Relaxed crystal structures

Ho4GaSe3 (Pm-3m), relaxed in r2SCAN+rVV10:
{"group": "Pm-3m", "cell": {"a": 5.715}, "sites": [["Ho", "1a", 0, 0, 0], ["Ho", "3c", 0, 0.5, 0.5], ["Ga", "1b", 0.5, 0.5, 0.5], ["Se", "3d", 0.5, 0, 0]]}

La4IrSe3 (R-3m), relaxed in r2SCAN+rVV10:
{"group": "R-3m", "cell": {"a": 4.226, "c": 43.409}, "sites": [["Ir", "3a", 0, 0, 0], ["La", "6c", 0, 0, 0.3697], ["La", "6c", 0, 0, 0.1258], ["Se", "6c", 0, 0, 0.2491], ["Se", "3b", 0, 0, 0.5]]}

TlAg4Se3 (P4/mmm), relaxed in r2SCAN+rVV10:
{"group": "P4/mmm", "cell": {"a": 4.176, "c": 10.549}, "sites": [["Tl", "1a", 0, 0, 0], ["Ag", "4i", 0, 0.5, 0.3258], ["Se", "1b", 0, 0, 0.5], ["Se", "2h", 0.5, 0.5, 0.1695]]}

RbCu4Se3 (P4/mmm), relaxed in PBEsol:
{"group": "P4/mmm", "cell": {"a": 3.964, "c": 9.869}, "sites": [["Rb", "1a", 0, 0, 0], ["Cu", "4i", 0, 0.5, 0.3431], ["Se", "1b", 0, 0, 0.5], ["Se", "2h", 0.5, 0.5, 0.2064]]}

Pr4SiSe3 (I4/mmm), relaxed in r2SCAN+rVV10:
{"group": "I4/mmm", "cell": {"a": 6.021, "c": 12.112}, "sites": [["Pr", "4c", 0, 0.5, 0], ["Pr", "4e", 0, 0, 0.2423], ["Si", "2a", 0, 0, 0], ["Se", "2b", 0, 0, 0.5], ["Se", "4d", 0, 0.5, 0.25]]}

Pr4AsSe3 (I4/mmm), relaxed in r2SCAN+rVV10:
{"group": "I4/mmm", "cell": {"a": 6.015, "c": 12.053}, "sites": [["Pr", "4c", 0, 0.5, 0], ["Pr", "4e", 0, 0, 0.2434], ["As", "2a", 0, 0, 0], ["Se", "2b", 0, 0, 0.5], ["Se", "4d", 0, 0.5, 0.25]]}

Ho4GaSe3 (I4/mmm), relaxed in r2SCAN+rVV10:
{"group": "I4/mmm", "cell": {"a": 5.716, "c": 11.488}, "sites": [["Ho", "4c", 0, 0.5, 0], ["Ho", "4e", 0, 0, 0.2449], ["Ga", "2a", 0, 0, 0], ["Se", "2b", 0, 0, 0.5], ["Se", "4d", 0, 0.5, 0.25]]}
